Relaxed crystal structures

Ni3SnN (Pm-3m), relaxed in r2SCAN:
{"group": "Pm-3m", "cell": {"a": 3.867}, "sites": [["Sn", "1a", 0, 0, 0], ["Ni", "3c", 0, 0.5, 0.5], ["N", "1b", 0.5, 0.5, 0.5]]}

HfNi3H (Pm-3m), relaxed in r2SCAN:
{"group": "Pm-3m", "cell": {"a": 3.762}, "sites": [["Hf", "1a", 0, 0, 0], ["Ni", "3c", 0, 0.5, 0.5], ["H", "1b", 0.5, 0.5, 0.5]]}

ScNi3H (Pm-3m), relaxed in r2SCAN:
{"group": "Pm-3m", "cell": {"a": 3.714}, "sites": [["Sc", "1a", 0, 0, 0], ["Ni", "3c", 0, 0.5, 0.5], ["H", "1b", 0.5, 0.5, 0.5]]}

ScNi3H (Pm-3m), relaxed in PBEsol:
{"group": "Pm-3m", "cell": {"a": 3.697}, "sites": [["Sc", "1a", 0, 0, 0], ["Ni", "3c", 0, 0.5, 0.5], ["H", "1b", 0.5, 0.5, 0.5]]}

LuNi3H (Pm-3m), relaxed in r2SCAN:
{"group": "Pm-3m", "cell": {"a": 3.801}, "sites": [["Lu", "1a", 0, 0, 0], ["Ni", "3c", 0, 0.5, 0.5], ["H", "1b", 0.5, 0.5, 0.5]]}

Ni3AlH (Pm-3m), relaxed in r2SCAN:
{"group": "Pm-3m", "cell": {"a": 3.576}, "sites": [["Al", "1a", 0, 0, 0], ["Ni", "3c", 0, 0.5, 0.5], ["H", "1b", 0.5, 0.5, 0.5]]}

ScNi3H (P63/mmc), relaxed in r2SCAN:
{"group": "P6_3/mmc", "cell": {"a": 5.275, "c": 4.341}, "sites": [["Sc", "2c", "1/3", "2/3", 0.25], ["Ni", "6h", 0.8485, 0.697, 0.25], ["H", "2d", "1/3", "2/3", 0.75]]}
